Monoclinic Li2Hf3ZrN6 from first principles

This crystal was modelled from NaHf2N3 (P-3m1; itself a constructed crystal) by replacing Na by Li, then replacing 25% of the Hf by Zr in an ordered pattern.

VASP relaxed the cell in r2SCAN, with PBE PAW potentials (Li_sv, N, Zr_sv, Hf_pv), a 520 eV cutoff, Gaussian smearing of 0.02 eV. That geometry also served for G0W0@PBEsol (VASP). A copy was also relaxed with PBEsol (Quantum ESPRESSO).

Computing times, on virtual CPUs of a shared AMD EPYC server
Method | k-points | One run
r2SCAN (VASP) | 7×7×7 | not given
PBEsol (Quantum ESPRESSO) | 7×7×7 | 3.1 min on 8 CPUs
SCAN (VASP) | 7×7×7 | not given
HSE06 (VASP) | 4×4×4 | not given
G0W0@PBEsol (VASP) | 4×3×4 | not given
evGW0@r2SCAN (VASP) | 4×2×4 | not given
RPA@r2SCAN (VASP) | n/a | not given
One run is the wall time to compute the 12-atom cell from scratch, at fixed geometry with those k-points, plus any analysis of its bands, orbitals and charges, which differs between methods. The RPA's time for a cell covers about twenty starts of its program, on the primitive cell and several k-meshes, which count as one run.

The G0W0@PBEsol k-mesh misses a band edge, which was reached by a step of 0.12 eV along the r2SCAN bands.

The crystal is monoclinic (Cm). Its primitive cell in extended XYZ format, in Å:
12
Lattice="-1.6088 2.7866 0 -4.8278 -2.7873 -0.0009 3.2194 0.001 7.7252" pbc="T T T"
N -0.013 -0.008 3.876
N -3.208 0.006 3.871
N 0.004 1.86 6.258
N -1.616 -0.933 6.264
N -3.2 -1.848 1.449
N -1.628 0.918 1.46
Li 1.599 2.781 7.697
Li -3.192 0.015 0.015
Zr -4.831 -0.931 2.422
Hf -1.608 -0.928 2.456
Hf 1.609 0.929 5.283
Hf -1.61 0.928 5.295

Property | Method and value
Band gap (eV) | r2SCAN gives 2.26, G0W0@PBEsol gives 2.61, PBEsol gives 1.82
Formation energy (eV/atom) | r2SCAN gives −1.798, PBEsol gives −1.656
Volume per atom (Å³) | r2SCAN gives 11.55, PBEsol gives 11.46

In r2SCAN the gap is indirect; the valence edge is mainly N p; the conduction edge is mainly Hf d and N p. The self-consistent evGW0@r2SCAN in the program VASP gives a band gap of 2.78 eV.

At 0 K, the machine-learned potential PET-OMat-S finds no imaginary vibration in a supercell of 24 atoms. The RPA's numerical error is about 5 meV per atom in a crystal with a clear gap and 15 in one without, or at times three times that, so it doesn't resolve smaller differences. Between two structures, the frozen 4f shell of Hf can add up to 5 meV per atom for each 1% by which their volumes differ. In RPA@r2SCAN (VASP), at the r2SCAN geometry, this crystal's formation energy from the elements is −1.593 eV/atom, and its energy of mixing from LiHf2N3 and LiZr2N3 in the P-3m1 structure is 7.8 meV/atom.